Relaxed surfaces of ScCd2Ag3Sn12Te18 (P2/m)

Miller indices refer to the conventional cell with roughly a = 10.7 Å, b = 13.1 Å, c = 7.6 Å, beta = 90.1°. A slab's termination, or an adsorbate's site, needn't be the most stable one. Unless it was free, the lattice is the bulk crystal's, which may come from another functional.

A (101) slab (6 Ag, 4 Cd, 2 Sc, 24 Sn and 36 Te atoms), relaxed in r2SCAN with the first 36 atoms held:
72
Lattice="13.2 0 0 0 13.2202 0 0 0 24.4832" pbc="T T F"
Te 6.722 2.132 6.136
Te 6.722 11.088 6.136
Te 10.723 2.115 6.228
Te 10.817 6.61 6.187
Te 10.723 11.105 6.228
Te 2.212 2.199 6.272
Te 2.231 6.61 6.256
Te 6.696 6.61 6.291
Te 2.212 11.021 6.272
Sn 0.062 0 6.435
Sn 0.106 4.403 6.429
Cd 8.848 4.44 6.437
Sn 0.106 8.817 6.429
Cd 8.848 8.78 6.437
Sn 4.577 0 6.515
Sc 8.693 0 6.48
Sn 4.515 4.436 6.495
Sn 4.515 8.784 6.495
Te 8.675 0 9.249
Sn 10.863 2.214 9.335
Te 8.646 4.398 9.316
Sn 10.871 6.61 9.298
Te 8.646 8.823 9.316
Sn 10.863 11.006 9.335
Te 13.175 0 9.399
Ag 6.575 2.215 9.399
Te 13.175 4.414 9.399
Ag 6.575 6.61 9.399
Te 13.175 8.807 9.399
Ag 6.575 11.005 9.399
Te 4.476 0 9.548
Sn 2.288 2.214 9.462
Te 4.505 4.398 9.481
Sn 2.28 6.61 9.499
Te 4.505 8.823 9.481
Sn 2.288 11.006 9.462
Te 2.372 2.142 12.518
Te 2.312 6.61 12.542
Te 2.372 11.078 12.518
Te 6.441 6.61 12.602
Te 6.417 2.144 12.662
Te 11.021 2.215 12.706
Te 11.028 6.61 12.692
Te 11.021 11.005 12.706
Te 6.417 11.076 12.662
Sc 4.364 0 12.796
Sn 8.778 4.423 12.757
Sn 8.778 8.797 12.757
Sn 0.108 0 12.89
Sn 8.761 0 12.888
Sn 0.095 4.418 12.91
Cd 4.347 4.437 12.925
Sn 0.095 8.802 12.91
Cd 4.347 8.783 12.925
Ag 2.088 2.235 15.501
Ag 2.088 10.985 15.501
Sn 6.345 2.211 15.623
Ag 2.119 6.61 15.568
Sn 6.376 6.61 15.574
Sn 6.345 11.009 15.623
Te 4.194 0 15.661
Sn 11.036 2.211 15.669
Sn 10.997 6.61 15.672
Sn 11.036 11.009 15.669
Te 0.206 0 15.834
Te 8.79 0 15.828
Te 0.174 4.42 15.847
Te 4.157 4.398 15.813
Te 8.771 4.423 15.769
Te 0.174 8.8 15.847
Te 4.157 8.822 15.813
Te 8.771 8.797 15.769

A (101) slab (6 Ag, 4 Cd, 2 Sc, 24 Sn and 36 Te atoms), relaxed in r2SCAN with the first 36 atoms held:
72
Lattice="13.2 0 0 0 13.2202 0 0 0 24.4832" pbc="T T F"
Te 0.133 0 6.371
Te 8.763 0 6.423
Te 0.103 4.426 6.361
Te 8.744 4.426 6.383
Te 0.103 8.794 6.361
Te 8.744 8.794 6.383
Te 4.2 0 6.531
Ag 2.051 2.243 6.537
Sn 6.361 2.207 6.542
Sn 11.035 2.206 6.49
Te 4.165 4.387 6.487
Ag 2.108 6.61 6.5
Sn 10.983 6.61 6.472
Te 4.165 8.833 6.487
Ag 2.051 10.977 6.537
Sn 6.361 11.013 6.542
Sn 11.035 11.014 6.49
Sn 6.403 6.61 6.581
Te 2.3 2.126 9.427
Sn 13.19 4.419 9.435
Te 2.249 6.61 9.386
Sn 13.19 8.801 9.435
Te 2.3 11.095 9.427
Sn 0.007 0 9.48
Sc 4.367 0 9.467
Sn 8.727 0 9.454
Te 6.435 2.126 9.507
Te 10.967 2.215 9.467
Cd 4.367 4.428 9.467
Sn 8.744 4.419 9.499
Te 6.486 6.61 9.548
Te 10.967 6.61 9.467
Cd 4.367 8.792 9.467
Sn 8.744 8.801 9.499
Te 10.967 11.005 9.467
Te 6.435 11.095 9.507
Te 4.487 0 12.546
Sn 2.211 6.61 12.592
Te 8.529 0 12.726
Sn 2.159 2.194 12.691
Te 4.53 4.362 12.654
Te 8.535 4.406 12.715
Te 8.535 8.815 12.715
Te 4.53 8.858 12.654
Sn 2.159 11.026 12.691
Te 13.125 0 12.761
Te 13.147 4.424 12.76
Te 13.147 8.797 12.76
Sn 10.67 2.244 12.906
Sn 10.648 6.61 12.931
Sn 10.67 10.976 12.906
Ag 6.347 2.15 13.472
Ag 6.15 6.61 13.55
Ag 6.347 11.07 13.472
Sc 8.599 0 15.51
Sn 4.362 0 15.562
Sn 4.354 4.343 15.607
Cd 8.528 4.457 15.647
Cd 8.528 8.763 15.647
Sn 4.354 8.878 15.607
Sn 13.018 0 15.685
Sn 13.173 4.497 15.684
Sn 13.173 8.723 15.684
Te 2.187 2.189 15.816
Te 2.182 6.61 15.832
Te 2.187 11.031 15.816
Te 10.651 2.103 15.887
Te 10.769 6.61 15.911
Te 10.651 11.117 15.887
Te 6.74 2.123 16.268
Te 6.701 6.61 16.306
Te 6.74 11.097 16.268

A (101) slab with H added as an adsorbate (6 Ag, 4 Cd, 1 H, 2 Sc, 24 Sn and 36 Te atoms), relaxed in r2SCAN with the first 36 atoms held:
73
Lattice="13.2 0 0 0 13.2202 0 0 0 24.4832" pbc="T T F"
Te 0.133 0 6.371
Te 8.763 0 6.423
Te 0.103 4.426 6.361
Te 8.744 4.426 6.383
Te 0.103 8.794 6.361
Te 8.744 8.794 6.383
Te 4.2 0 6.531
Ag 2.051 2.243 6.537
Sn 6.361 2.207 6.542
Sn 11.035 2.206 6.49
Te 4.165 4.387 6.487
Ag 2.108 6.61 6.5
Sn 10.983 6.61 6.472
Te 4.165 8.833 6.487
Ag 2.051 10.977 6.537
Sn 6.361 11.013 6.542
Sn 11.035 11.014 6.49
Sn 6.403 6.61 6.581
Te 2.3 2.126 9.427
Sn 13.19 4.419 9.435
Te 2.249 6.61 9.386
Sn 13.19 8.801 9.435
Te 2.3 11.095 9.427
Sn 0.007 0 9.48
Sc 4.367 0 9.467
Sn 8.727 0 9.454
Te 6.435 2.126 9.507
Te 10.967 2.215 9.467
Cd 4.367 4.428 9.467
Sn 8.744 4.419 9.499
Te 6.486 6.61 9.548
Te 10.967 6.61 9.467
Cd 4.367 8.792 9.467
Sn 8.744 8.801 9.499
Te 10.967 11.005 9.467
Te 6.435 11.095 9.507
Te 4.51 0 12.553
Sn 2.23 6.61 12.608
Ag 6.541 6.61 12.558
Te 8.552 0 12.733
Sn 2.21 2.213 12.663
Te 4.567 4.399 12.688
Te 8.558 4.42 12.721
Te 4.567 8.821 12.688
Te 8.558 8.801 12.721
Sn 2.21 11.007 12.663
Te 13.157 0 12.766
Te 13.152 4.412 12.78
Te 13.152 8.808 12.78
Sn 10.757 2.202 12.902
Sn 10.733 6.61 12.944
Sn 10.757 11.018 12.902
Ag 6.398 2.157 13.492
Ag 6.398 11.063 13.492
Sc 8.604 0 15.513
Sn 4.398 0 15.565
Sn 4.377 4.287 15.615
Cd 8.754 4.328 15.621
Sn 4.377 8.933 15.615
Cd 8.754 8.892 15.621
Sn 13.126 0 15.685
Sn 0.039 4.509 15.701
Sn 0.039 8.711 15.701
Te 2.24 2.186 15.82
Te 2.24 11.034 15.82
Te 10.716 2.037 15.897
Te 2.2 6.61 15.85
Te 10.716 11.183 15.897
Te 6.804 6.61 15.979
Te 10.812 6.61 15.963
Te 6.788 2.175 16.296
Te 6.788 11.045 16.296
H 6.596 6.61 17.636

A (101) slab with H added as an adsorbate (6 Ag, 4 Cd, 1 H, 2 Sc, 24 Sn and 36 Te atoms), relaxed in r2SCAN with the first 36 atoms held:
73
Lattice="13.2 0 0 0 13.2202 0 0 0 24.4832" pbc="T T F"
Te 6.722 2.132 6.136
Te 6.722 11.088 6.136
Te 10.723 2.115 6.228
Te 10.817 6.61 6.187
Te 10.723 11.105 6.228
Te 2.212 2.199 6.272
Te 2.231 6.61 6.256
Te 6.696 6.61 6.291
Te 2.212 11.021 6.272
Sn 0.062 0 6.435
Sn 0.106 4.403 6.429
Cd 8.848 4.44 6.437
Sn 0.106 8.817 6.429
Cd 8.848 8.78 6.437
Sn 4.577 0 6.515
Sc 8.693 0 6.48
Sn 4.515 4.436 6.495
Sn 4.515 8.784 6.495
Te 8.675 0 9.249
Sn 10.863 2.214 9.335
Te 8.646 4.398 9.316
Sn 10.871 6.61 9.298
Te 8.646 8.823 9.316
Sn 10.863 11.006 9.335
Te 13.175 0 9.399
Ag 6.575 2.215 9.399
Te 13.175 4.414 9.399
Ag 6.575 6.61 9.399
Te 13.175 8.807 9.399
Ag 6.575 11.005 9.399
Te 4.476 0 9.548
Sn 2.288 2.214 9.462
Te 4.505 4.398 9.481
Sn 2.28 6.61 9.499
Te 4.505 8.823 9.481
Sn 2.288 11.006 9.462
Te 2.346 11.066 12.514
Te 6.413 2.142 12.625
Te 2.41 2.164 12.562
Te 2.318 6.576 12.559
Te 6.444 6.584 12.575
Te 6.417 11.067 12.632
Te 11.025 2.198 12.729
Sn 8.773 4.404 12.7
Te 10.991 6.606 12.681
Sn 8.765 8.819 12.67
Te 11.013 10.986 12.694
Cd 4.341 8.784 12.835
Sc 4.375 13.196 12.765
Sn 8.776 0.003 12.857
Sn 0.056 4.452 12.906
Sn 0.095 8.769 12.863
Sn 0.105 13.187 12.918
Cd 4.389 4.439 13.046
Ag 1.444 2.145 15.239
Sn 6.536 6.844 15.525
Ag 2.208 10.976 15.496
Te 4.232 0.016 15.61
Sn 6.488 2.114 15.584
Ag 2.187 6.555 15.572
Sn 6.31 11.081 15.595
Sn 10.928 2.319 15.691
Te 8.746 4.384 15.735
Sn 10.968 6.655 15.669
Te 4.148 8.813 15.729
Te 8.681 8.8 15.725
Sn 11.124 10.988 15.658
H 3.066 3.202 15.831
Te 0.108 8.756 15.793
Te 8.758 13.212 15.794
Te 0.08 4.519 15.862
Te 0.2 12.962 15.907
Te 4.219 4.471 15.996

A (101) slab with H added as an adsorbate (6 Ag, 4 Cd, 1 H, 2 Sc, 24 Sn and 36 Te atoms), relaxed in r2SCAN with the first 36 atoms held:
73
Lattice="13.2 0 0 0 13.2202 0 0 0 24.4832" pbc="T T F"
Te 6.722 2.132 6.136
Te 6.722 11.088 6.136
Te 10.723 2.115 6.228
Te 10.817 6.61 6.187
Te 10.723 11.105 6.228
Te 2.212 2.199 6.272
Te 2.231 6.61 6.256
Te 6.696 6.61 6.291
Te 2.212 11.021 6.272
Sn 0.062 0 6.435
Sn 0.106 4.403 6.429
Cd 8.848 4.44 6.437
Sn 0.106 8.817 6.429
Cd 8.848 8.78 6.437
Sn 4.577 0 6.515
Sc 8.693 0 6.48
Sn 4.515 4.436 6.495
Sn 4.515 8.784 6.495
Te 8.675 0 9.249
Sn 10.863 2.214 9.335
Te 8.646 4.398 9.316
Sn 10.871 6.61 9.298
Te 8.646 8.823 9.316
Sn 10.863 11.006 9.335
Te 13.175 0 9.399
Ag 6.575 2.215 9.399
Te 13.175 4.414 9.399
Ag 6.575 6.61 9.399
Te 13.175 8.807 9.399
Ag 6.575 11.005 9.399
Te 4.476 0 9.548
Sn 2.288 2.214 9.462
Te 4.505 4.398 9.481
Sn 2.28 6.61 9.499
Te 4.505 8.823 9.481
Sn 2.288 11.006 9.462
Cd 4.404 4.431 12.447
Te 2.331 11.077 12.531
Te 2.371 2.179 12.579
Te 2.336 6.572 12.606
Te 6.394 11.081 12.629
Te 6.379 2.154 12.684
Te 11.003 2.211 12.709
Te 6.427 6.611 12.679
Te 10.993 6.613 12.701
Sn 8.767 8.814 12.744
Te 11.023 11.009 12.723
Sn 8.767 4.426 12.751
Sc 4.336 13.207 12.811
Sn 0.089 0.016 12.896
Sn 0.048 4.418 12.901
Sn 0.076 8.789 12.909
Cd 4.323 8.802 12.921
Sn 8.761 13.208 12.863
Ag 2.047 2.196 15.502
Ag 2.105 11.008 15.498
Sn 6.423 2.102 15.625
Ag 2.103 6.624 15.56
Sn 6.439 6.736 15.638
Sn 6.347 11.006 15.595
Sn 10.992 2.272 15.678
Sn 10.979 6.58 15.69
Te 8.686 8.818 15.741
Sn 11.099 11.016 15.685
Te 4.201 13.207 15.664
Te 8.714 -0.001 15.792
Te 0.024 4.442 15.834
Te 8.758 4.402 15.756
Te 0.115 8.812 15.836
Te 4.144 8.83 15.808
Te 0.169 13.192 15.844
Te 3.98 4.365 15.901
H 4.335 4.346 17.53

A (101) slab (6 Ag, 4 Cd, 2 Sc, 24 Sn and 36 Te atoms), relaxed in r2SCAN with the first 36 atoms held:
72
Lattice="13.2 0 0 0 13.2202 0 0 0 24.4832" pbc="T T F"
Te 0.133 0 6.371
Te 8.763 0 6.423
Te 0.103 4.426 6.361
Te 8.744 4.426 6.383
Te 0.103 8.794 6.361
Te 8.744 8.794 6.383
Te 4.2 0 6.531
Ag 2.051 2.243 6.537
Sn 6.361 2.207 6.542
Sn 11.035 2.206 6.49
Te 4.165 4.387 6.487
Ag 2.108 6.61 6.5
Sn 10.983 6.61 6.472
Te 4.165 8.833 6.487
Ag 2.051 10.977 6.537
Sn 6.361 11.013 6.542
Sn 11.035 11.014 6.49
Sn 6.403 6.61 6.581
Te 2.3 2.126 9.427
Sn 13.19 4.419 9.435
Te 2.249 6.61 9.386
Sn 13.19 8.801 9.435
Te 2.3 11.095 9.427
Sn 0.007 0 9.48
Sc 4.367 0 9.467
Sn 8.727 0 9.454
Te 6.435 2.126 9.507
Te 10.967 2.215 9.467
Cd 4.367 4.428 9.467
Sn 8.744 4.419 9.499
Te 6.486 6.61 9.548
Te 10.967 6.61 9.467
Cd 4.367 8.792 9.467
Sn 8.744 8.801 9.499
Te 10.967 11.005 9.467
Te 6.435 11.095 9.507
Te 4.484 0 12.549
Te 4.514 4.374 12.64
Sn 2.218 6.61 12.592
Te 4.514 8.847 12.64
Te 8.541 0 12.703
Sn 2.188 2.196 12.682
Te 8.527 4.404 12.695
Te 8.527 8.816 12.695
Sn 2.188 11.024 12.682
Te 13.117 0 12.779
Te 13.129 4.418 12.772
Te 13.129 8.802 12.772
Sn 10.711 2.238 12.916
Sn 10.697 6.61 12.944
Sn 10.711 10.982 12.916
Ag 6.36 6.61 13.337
Ag 6.464 2.178 13.39
Ag 6.464 11.042 13.39
Sc 8.58 0 15.483
Sn 4.447 0 15.566
Sn 4.421 4.385 15.586
Cd 8.654 4.454 15.627
Sn 4.421 8.836 15.586
Cd 8.654 8.766 15.627
Sn 13.139 0 15.697
Sn 0.037 4.463 15.693
Sn 0.037 8.757 15.693
Te 2.196 2.205 15.811
Te 2.193 6.61 15.823
Te 2.196 11.015 15.811
Te 10.618 2.098 15.889
Te 10.765 6.61 15.928
Te 10.618 11.122 15.889
Te 6.691 2.121 16.221
Te 6.709 6.61 16.184
Te 6.691 11.099 16.221

A (101) slab with CO added as an adsorbate (6 Ag, 1 C, 4 Cd, 1 O, 2 Sc, 24 Sn and 36 Te atoms), relaxed in r2SCAN with the first 36 atoms held:
74
Lattice="13.2 0 0 0 13.2202 0 0 0 24.4832" pbc="T T F"
Te 0.133 0 6.371
Te 8.763 0 6.423
Te 0.103 4.426 6.361
Te 8.744 4.426 6.383
Te 0.103 8.794 6.361
Te 8.744 8.794 6.383
Te 4.2 0 6.531
Ag 2.051 2.243 6.537
Sn 6.361 2.207 6.542
Sn 11.035 2.206 6.49
Te 4.165 4.387 6.487
Ag 2.108 6.61 6.5
Sn 10.983 6.61 6.472
Te 4.165 8.833 6.487
Ag 2.051 10.977 6.537
Sn 6.361 11.013 6.542
Sn 11.035 11.014 6.49
Sn 6.403 6.61 6.581
Te 2.3 2.126 9.427
Sn 13.19 4.419 9.435
Te 2.249 6.61 9.386
Sn 13.19 8.801 9.435
Te 2.3 11.095 9.427
Sn 0.007 0 9.48
Sc 4.367 0 9.467
Sn 8.727 0 9.454
Te 6.435 2.126 9.507
Te 10.967 2.215 9.467
Cd 4.367 4.428 9.467
Sn 8.744 4.419 9.499
Te 6.486 6.61 9.548
Te 10.967 6.61 9.467
Cd 4.367 8.792 9.467
Sn 8.744 8.801 9.499
Te 10.967 11.005 9.467
Te 6.435 11.095 9.507
Te 4.501 0.001 12.543
Te 4.521 4.377 12.635
Sn 2.208 6.61 12.59
Te 4.522 8.845 12.636
Te 8.546 0 12.705
Sn 2.157 2.197 12.689
Te 8.545 4.398 12.708
Te 8.546 8.821 12.708
Sn 2.156 11.022 12.69
Te 13.136 0.001 12.771
Te 13.143 4.417 12.754
Te 13.143 8.806 12.754
Sn 10.676 2.235 12.891
Sn 10.667 6.608 12.914
Sn 10.676 10.983 12.892
Ag 6.372 11.077 13.449
Ag 6.374 2.14 13.451
Ag 6.175 6.61 13.519
Sc 8.594 0.002 15.559
Sn 4.367 4.33 15.583
Cd 8.553 4.45 15.636
Cd 8.555 8.77 15.636
Sn 4.368 8.886 15.584
Sn 4.351 13.215 15.559
Sn 13.18 4.511 15.678
Sn 13.176 8.7 15.679
Sn 13.031 13.218 15.69
Te 2.209 2.196 15.806
Te 2.179 6.61 15.808
Te 2.21 11.023 15.805
Te 10.669 2.111 15.869
Te 10.801 6.609 15.897
Te 10.665 11.108 15.87
Te 6.71 2.167 16.255
Te 6.748 6.612 16.28
Te 6.71 11.057 16.254
C 8.776 0.001 17.872
O 8.853 0.001 19.002

A (101) slab with CO added as an adsorbate (6 Ag, 1 C, 4 Cd, 1 O, 2 Sc, 24 Sn and 36 Te atoms), relaxed in r2SCAN with the first 36 atoms held:
74
Lattice="13.2 0 0 0 13.2202 0 0 0 24.4832" pbc="T T F"
Te 0.133 0 6.371
Te 8.763 0 6.423
Te 0.103 4.426 6.361
Te 8.744 4.426 6.383
Te 0.103 8.794 6.361
Te 8.744 8.794 6.383
Te 4.2 0 6.531
Ag 2.051 2.243 6.537
Sn 6.361 2.207 6.542
Sn 11.035 2.206 6.49
Te 4.165 4.387 6.487
Ag 2.108 6.61 6.5
Sn 10.983 6.61 6.472
Te 4.165 8.833 6.487
Ag 2.051 10.977 6.537
Sn 6.361 11.013 6.542
Sn 11.035 11.014 6.49
Sn 6.403 6.61 6.581
Te 2.3 2.126 9.427
Sn 13.19 4.419 9.435
Te 2.249 6.61 9.386
Sn 13.19 8.801 9.435
Te 2.3 11.095 9.427
Sn 0.007 0 9.48
Sc 4.367 0 9.467
Sn 8.727 0 9.454
Te 6.435 2.126 9.507
Te 10.967 2.215 9.467
Cd 4.367 4.428 9.467
Sn 8.744 4.419 9.499
Te 6.486 6.61 9.548
Te 10.967 6.61 9.467
Cd 4.367 8.792 9.467
Sn 8.744 8.801 9.499
Te 10.967 11.005 9.467
Te 6.435 11.095 9.507
Te 4.486 0.004 12.539
Te 4.518 4.371 12.638
Sn 2.206 6.61 12.594
Te 4.521 8.846 12.637
Sn 2.161 2.197 12.688
Te 8.546 4.403 12.739
Te 8.546 8.819 12.703
Sn 2.167 11.023 12.687
Te 8.542 13.216 12.703
Te 13.131 0.001 12.768
Te 13.141 4.419 12.765
Te 13.143 8.803 12.762
Sn 10.683 2.245 12.888
Sn 10.663 6.61 12.918
Sn 10.691 10.972 12.894
Ag 6.386 2.159 13.401
Ag 6.356 11.066 13.442
Ag 6.203 6.604 13.47
Sc 8.592 0 15.484
Sn 4.372 4.336 15.587
Cd 8.545 8.791 15.629
Sn 4.371 8.889 15.589
Sn 4.353 13.215 15.558
Cd 8.569 4.444 15.709
Sn 13.184 4.514 15.689
Sn 13.186 8.712 15.688
Sn 13.031 13.212 15.686
Te 2.205 2.202 15.809
Te 2.184 6.611 15.822
Te 2.203 11.024 15.805
Te 10.66 2.073 15.865
Te 10.8 6.62 15.893
Te 10.647 11.128 15.876
Te 6.717 2.119 16.222
Te 6.731 6.628 16.248
Te 6.728 11.097 16.245
C 8.755 4.338 18.566
O 8.404 4.385 19.635

A (101) slab (6 Ag, 4 Cd, 2 Sc, 24 Sn and 36 Te atoms), relaxed in HSE06+D4 with the first 36 atoms held:
72
Lattice="13.2 0 0 0 13.2202 0 0 0 24.4832" pbc="T T F"
Te 0.133 0 6.371
Te 8.763 0 6.423
Te 0.103 4.426 6.361
Te 8.744 4.426 6.383
Te 0.103 8.794 6.361
Te 8.744 8.794 6.383
Te 4.2 0 6.531
Ag 2.051 2.243 6.537
Sn 6.361 2.207 6.542
Sn 11.035 2.206 6.49
Te 4.165 4.387 6.487
Ag 2.108 6.61 6.5
Sn 10.983 6.61 6.472
Te 4.165 8.833 6.487
Ag 2.051 10.977 6.537
Sn 6.361 11.013 6.542
Sn 11.035 11.014 6.49
Sn 6.403 6.61 6.581
Te 2.3 2.126 9.427
Sn 13.19 4.419 9.435
Te 2.249 6.61 9.386
Sn 13.19 8.801 9.435
Te 2.3 11.095 9.427
Sn 0.007 0 9.48
Sc 4.367 0 9.467
Sn 8.727 0 9.454
Te 6.435 2.126 9.507
Te 10.967 2.215 9.467
Cd 4.367 4.428 9.467
Sn 8.744 4.419 9.499
Te 6.486 6.61 9.548
Te 10.967 6.61 9.467
Cd 4.367 8.792 9.467
Sn 8.744 8.801 9.499
Te 10.967 11.005 9.467
Te 6.435 11.095 9.507
Te 4.475 0 12.433
Te 4.511 4.378 12.535
Sn 2.229 6.61 12.518
Te 4.511 8.842 12.535
Te 8.59 0 12.582
Sn 2.164 2.196 12.605
Te 8.575 4.393 12.594
Te 8.575 8.827 12.594
Sn 2.164 11.025 12.605
Te 13.126 0 12.685
Te 13.145 4.419 12.663
Te 13.145 8.801 12.663
Sn 10.723 2.256 12.769
Sn 10.689 6.61 12.779
Sn 10.723 10.965 12.769
Ag 6.421 2.135 13.244
Ag 6.421 11.085 13.244
Ag 6.235 6.61 13.333
Sc 8.587 0 15.339
Sn 4.332 0 15.422
Sn 4.279 4.288 15.479
Cd 8.442 4.388 15.478
Cd 8.442 8.833 15.478
Sn 4.279 8.932 15.479
Sn 12.87 0 15.587
Sn 13.099 4.568 15.575
Sn 13.099 8.653 15.575
Te 10.579 2.105 15.749
Te 2.235 2.17 15.675
Te 2.141 6.61 15.703
Te 10.81 6.61 15.737
Te 2.235 11.051 15.675
Te 10.579 11.115 15.749
Te 6.723 2.072 16.063
Te 6.827 6.61 16.108
Te 6.723 11.148 16.063

A (101) slab with H added as an adsorbate (6 Ag, 4 Cd, 1 H, 2 Sc, 24 Sn and 36 Te atoms), relaxed in HSE06+D4 with the first 36 atoms held:
73
Lattice="13.2 0 0 0 13.2202 0 0 0 24.4832" pbc="T T F"
Te 0.133 0 6.371
Te 8.763 0 6.423
Te 0.103 4.426 6.361
Te 8.744 4.426 6.383
Te 0.103 8.794 6.361
Te 8.744 8.794 6.383
Te 4.2 0 6.531
Ag 2.051 2.243 6.537
Sn 6.361 2.207 6.542
Sn 11.035 2.206 6.49
Te 4.165 4.387 6.487
Ag 2.108 6.61 6.5
Sn 10.983 6.61 6.472
Te 4.165 8.833 6.487
Ag 2.051 10.977 6.537
Sn 6.361 11.013 6.542
Sn 11.035 11.014 6.49
Sn 6.403 6.61 6.581
Te 2.3 2.126 9.427
Sn 13.19 4.419 9.435
Te 2.249 6.61 9.386
Sn 13.19 8.801 9.435
Te 2.3 11.095 9.427
Sn 0.007 0 9.48
Sc 4.367 0 9.467
Sn 8.727 0 9.454
Te 6.435 2.126 9.507
Te 10.967 2.215 9.467
Cd 4.367 4.428 9.467
Sn 8.744 4.419 9.499
Te 6.486 6.61 9.548
Te 10.967 6.61 9.467
Cd 4.367 8.792 9.467
Sn 8.744 8.801 9.499
Te 10.967 11.005 9.467
Te 6.435 11.095 9.507
Te 4.493 0 12.451
Sn 2.236 6.61 12.524
Ag 6.505 6.61 12.528
Te 8.593 0 12.613
Sn 2.203 2.205 12.585
Te 4.537 4.388 12.569
Te 8.578 4.425 12.63
Te 4.537 8.832 12.569
Te 8.578 8.796 12.63
Sn 2.203 11.015 12.585
Te 13.14 0 12.686
Te 13.151 4.413 12.679
Te 13.151 8.808 12.679
Sn 10.771 2.217 12.781
Sn 10.753 6.61 12.807
Sn 10.771 11.004 12.781
Ag 6.439 2.148 13.276
Ag 6.439 11.072 13.276
Sc 8.607 0 15.373
Sn 4.376 0 15.452
Sn 4.311 4.261 15.49
Cd 8.7 4.293 15.49
Cd 8.7 8.927 15.49
Sn 4.311 8.96 15.49
Sn 13.022 0 15.583
Sn 13.171 4.562 15.588
Sn 13.171 8.658 15.588
Te 2.269 2.157 15.696
Te 2.167 6.61 15.728
Te 2.269 11.063 15.696
Te 10.691 2.029 15.775
Te 10.85 6.61 15.816
Te 10.691 11.192 15.775
Te 6.931 6.61 15.869
Te 6.811 2.147 16.104
Te 6.811 11.073 16.104
H 6.702 6.61 17.519
